Relaxed surfaces of Pb2SeS (R-3m)

Miller indices refer to the conventional cell with roughly a = 4.3 Å, c = 20.9 Å. A slab's termination, or an adsorbate's site, needn't be the most stable one. Unless it was free, the lattice is the bulk crystal's, which may come from another functional.

A (10-14) slab (10 Pb, 5 S and 5 Se atoms), relaxed in r2SCAN+rVV10:
20
Lattice="4.2722 0 0 0 8.544 0 0 0 26.5791" pbc="T T F"
Se 2.136 2.122 7.294
Pb 0 4.339 7.337
S 2.136 6.387 7.394
Pb 0 8.489 7.376
Pb 2.136 2.078 10.215
Se 0 4.265 10.236
Pb 2.136 6.462 10.195
S 0 8.537 10.162
Pb 0 0.061 13.245
S 2.136 2.136 13.29
Pb 0 4.21 13.334
Se 2.136 6.408 13.29
Se 0 0.007 16.343
Pb 2.136 2.194 16.364
S 0 4.279 16.417
Pb 2.136 6.354 16.384
Pb 0 4.326 19.204
S 2.136 6.428 19.185
Pb 0 8.476 19.242
Se 2.136 2.15 19.285

A (21-34) slab (16 Pb, 8 S and 8 Se atoms), relaxed in r2SCAN+rVV10:
32
Lattice="7.3993 0 0 2.4667 11.0307 0 0 0 23.9107" pbc="T T F"
Se 8.579 10.418 7.277
Pb 4.851 2.312 7.434
Pb 2.549 7.756 7.406
S 3.688 4.927 7.458
Pb 1.091 0.456 8.493
Se 7.277 3.259 8.557
Pb 5.961 6.024 8.568
S 4.768 8.742 8.613
Pb 7.358 9.975 9.781
S 3.78 1.684 9.858
Pb 2.533 4.413 9.854
Se 8.695 7.191 9.891
Se 0.045 0.014 11.101
S 4.972 5.533 11.081
Pb 6.121 2.786 11.228
Pb 3.772 8.254 11.224
Pb 2.512 1.075 12.683
Pb 7.327 6.638 12.686
Se 1.189 3.847 12.81
S 6.127 9.358 12.83
Se 2.404 7.7 14.019
S 4.852 2.177 14.052
Pb 3.741 4.917 14.13
Pb 8.567 10.478 14.057
S 6.331 6.15 15.298
Pb 5.138 8.867 15.343
Se 1.356 0.602 15.354
Pb 7.541 3.405 15.418
Pb 3.781 1.549 16.477
Pb 8.55 7.135 16.505
S 7.411 9.964 16.453
Se 2.52 4.473 16.634

A (10-17) slab (28 Pb, 14 S and 14 Se atoms), relaxed in r2SCAN+rVV10:
56
Lattice="8.5444 0 0 -2.1361 11.0992 0 0 0 30.6978" pbc="T T F"
Se 0.012 0.007 7.314
Pb 4.483 9.144 7.917
Pb -0.191 9.157 7.955
S 6.418 7.263 8.425
S 2.152 6.928 8.577
Pb 0.125 5.066 8.967
Pb 4.182 5.082 9.043
Se 2.173 2.965 9.497
Se 6.39 2.877 9.581
Pb -0.014 0.906 9.996
Pb 4.32 0.964 10.2
S -0.013 9.818 10.63
S 4.279 9.858 10.574
Pb 2.136 7.916 11.153
Pb 6.417 7.915 11.241
Se -0.016 5.729 11.74
Se 4.283 5.736 11.869
Pb 2.107 3.647 12.445
Pb 6.445 3.644 12.396
S 4.25 1.578 12.88
S 0.018 1.641 13.137
Pb -0.032 10.72 13.557
Pb 4.304 10.718 13.597
Se 2.149 8.625 14.28
Se 6.396 8.628 14.251
Pb 4.245 6.495 14.829
Pb 0.018 6.524 14.875
S 2.159 4.522 15.31
S 6.386 4.523 15.387
Pb -0.018 2.52 15.823
Pb 4.299 2.55 15.869
Se 2.148 0.417 16.446
Se 6.396 0.42 16.418
Pb 2.104 9.426 17.101
Pb 6.441 9.424 17.141
S -0.018 7.404 17.561
S 4.295 7.466 17.817
Pb 2.1 5.401 18.302
Pb 6.438 5.398 18.252
Se 4.262 3.309 18.828
Se 0.016 3.316 18.958
Pb 2.127 1.13 19.457
Pb 6.409 1.128 19.545
S 2.13 10.286 20.124
S 6.422 10.325 20.068
Pb 4.225 8.081 20.498
Pb 0.014 8.139 20.702
Se 2.155 6.167 21.117
Se 6.372 6.08 21.201
Pb -0.125 3.979 21.73
Pb 4.362 3.963 21.655
S 6.393 2.117 22.121
S 2.126 1.781 22.273
Pb -1.945 10.987 22.742
Pb 1.925 10.999 22.781
Se -0.012 9.038 23.384

A (11-26) slab (28 Pb, 14 S and 14 Se atoms), relaxed in r2SCAN+rVV10:
56
Lattice="8.544 0 0 -4.2724 14.1692 0 0 0 27.24" pbc="T T F"
Pb 4.146 1.076 7.503
Pb -2.087 8.256 7.602
Se 2.042 13.602 8.11
Se 4.344 6.552 8.19
S -0.165 6.543 8.293
S -2.016 13.55 8.26
Pb 1.98 4.569 9.105
Pb 6.429 4.709 9.145
Pb -0.013 11.748 9.065
Pb 4.279 11.666 9.116
Se 4.185 2.591 9.951
S -2.2 9.662 9.988
S 0.033 2.673 10.083
Se 2.19 9.708 10.054
Pb 1.999 0.656 10.796
Pb 6.499 0.682 10.8
Pb 0.015 7.757 10.844
Pb 4.263 7.749 10.863
S 4.245 12.794 11.551
Se 2.103 5.714 11.659
S 6.423 5.721 11.749
Se 0.018 12.844 11.742
Pb -0.08 3.788 12.611
Pb 2.188 10.92 12.648
Pb -2.186 10.893 12.726
Pb 4.339 3.815 12.8
Se 2.171 1.889 13.619
S 6.352 1.919 13.557
Se -0.036 9.06 13.621
S 4.327 9.03 13.683
Pb 6.34 7.134 14.44
Pb 4.321 0.055 14.514
Pb 8.49 0.029 14.592
Pb 2.215 7.161 14.629
S 4.256 5.228 15.491
Se -2.156 12.274 15.498
Se 0.032 5.235 15.581
S 2.162 12.324 15.689
Pb 2.12 3.192 16.396
Pb 6.415 3.199 16.377
Pb 0.136 10.293 16.444
Pb 4.18 10.267 16.44
Se -0.056 1.241 17.186
S 2.102 8.275 17.157
S 4.335 1.287 17.252
Se -2.05 8.357 17.289
Pb 4.25 6.239 18.095
Pb 0.155 6.379 18.135
Pb 2.128 13.452 18.124
Pb -2.125 13.37 18.175
S 2.3 4.406 18.947
Se 6.335 4.397 19.05
S -0.122 11.567 18.98
Se 4.365 11.515 19.13
Pb 4.222 2.693 19.638
Pb -2.011 9.873 19.737
